Relaxed surfaces of Sc3B4O (P-6m2)

Miller indices refer to the conventional cell with roughly a = 3.1 Å, c = 9.8 Å. A slab's termination, or an adsorbate's site, needn't be the most stable one. Unless it was free, the lattice is the bulk crystal's, which may come from another functional.

A (0001) slab (8 B, 2 O and 6 Sc atoms), relaxed in r2SCAN with the first 8 atoms held:
16
Lattice="3.117 0 0 -1.5585 2.6994 0 0 0 33.1846" pbc="T T F"
Sc 0 0 12.385
B 0 1.8 14.135
B 1.558 0.9 14.195
Sc 0 0 15.865
O 0 1.8 17.32
Sc 0 0 18.774
B 1.558 0.9 20.445
B 0 1.8 20.504
O 0 1.8 7.864
Sc 0 0 8.674
B 1.558 0.9 10.656
B 0 1.8 10.688
Sc 0 0 22.249
B 1.558 0.9 24.036
B 0 1.8 24.034
Sc 0 0 25.75

A (0001) slab (16 B, 4 O and 12 Sc atoms), relaxed in r2SCAN:
32
Lattice="3.117 0 0 0 5.3987 0 0 0 34.6393" pbc="T T F"
O 1.558 4.487 7.848
Sc 0 5.324 8.79
Sc 1.558 2.78 8.883
B 1.558 0.895 10.633
B 0 1.778 10.557
B 0 3.615 10.598
B 1.558 4.515 10.71
Sc 0 0 12.391
Sc 1.558 2.698 12.365
B 0 1.801 14.134
B 1.558 0.9 14.202
B 0 3.6 14.192
B 1.558 4.497 14.152
Sc 0 0.002 15.87
Sc 1.558 2.698 15.854
O 0 1.8 17.311
O 1.558 4.5 17.329
Sc 1.558 2.701 18.769
Sc 0 5.397 18.785
B 1.558 0.9 20.447
B 0 3.6 20.437
B 0 1.798 20.487
B 1.558 4.5 20.505
Sc 1.558 2.699 22.248
Sc 0 5.397 22.274
B 0 1.816 23.929
B 1.558 0.916 24.041
B 0 3.595 24.007
B 1.558 4.478 24.082
Sc 0 0.081 25.757
Sc 1.558 2.624 25.849
O 0 1.787 26.791
